Crystal record: KSr2AsBr2 (P-6m2)

This crystal was built from RbSr2AsI2 (P-6m2; itself a randomly generated crystal) by replacing Rb by K, then replacing I by Br.

Method
PBEsol: plane-wave DFT (VASP), gave the structure
G0W0@LDA: many-body GW (ABINIT), at the PBEsol geometry
PET-MAD-S 1.6: machine-learned potential, relaxed for itself
SCAN: meta-GGA DFT (GPAW), relaxed for itself

Computing times, on virtual CPUs of a shared server
Method | k-points | One run
PBEsol (VASP) | 6×6×2 | not given
SCAN (GPAW) | 6×6×2 | 2.4 min on 2 CPUs
HSE06 (PySCF) | 4×4×1 | not given
G0W0@LDA (ABINIT) | 3×3×1 | not given
PET-MAD-S 1.6 | n/a | under 1 s on 1 CPU
One run is the wall time to compute the 6-atom cell from scratch, at fixed geometry with those k-points, plus any analysis of its bands, orbitals and charges, which differs between methods.

The G0W0@LDA gap is rough, as its k-mesh is coarse. The formation energy's elemental references include the Br2 molecule.

Structure
{"space_group": "P-6m2 (No. 187)", "abc_angstrom": [4.395, 4.395, 11.926], "angles": [90, 90, 120], "sites": [["As", "1e", 0.6667, 0.3333, 0], ["K", "1b", 0, 0, 0.5], ["Sr", "2g", 0, 0, 0.1435], ["Br", "2h", 0.3333, 0.6667, 0.3255]]}

K has 6 Br at 3.28 Å.

Properties
Property | Method and value
Band gap (eV) | PBEsol gives 0.57, G0W0@LDA gives 0.98, SCAN gives 0.90
Formation energy (eV/atom) | PBEsol gives −1.617, PET-MAD-S 1.6 gives −1.874, SCAN gives −1.829
Volume per atom (Å³) | PBEsol gives 33.25, PET-MAD-S 1.6 gives 34.02, SCAN gives 33.99
Bulk modulus (GPa) | PBEsol gives 25, PET-MAD-S 1.6 gives 26
Harmonic-mean electron mass (m_e) | PBEsol gives 0.214, SCAN gives 0.280
Harmonic-mean hole mass (m_e) | PBEsol gives 0.98, SCAN gives 0.86

In PBEsol the gap is nearly direct; the valence edge is mainly As p and Sr d.

Stability
At 0 K, PBEsol finds no imaginary vibration at the zone centre.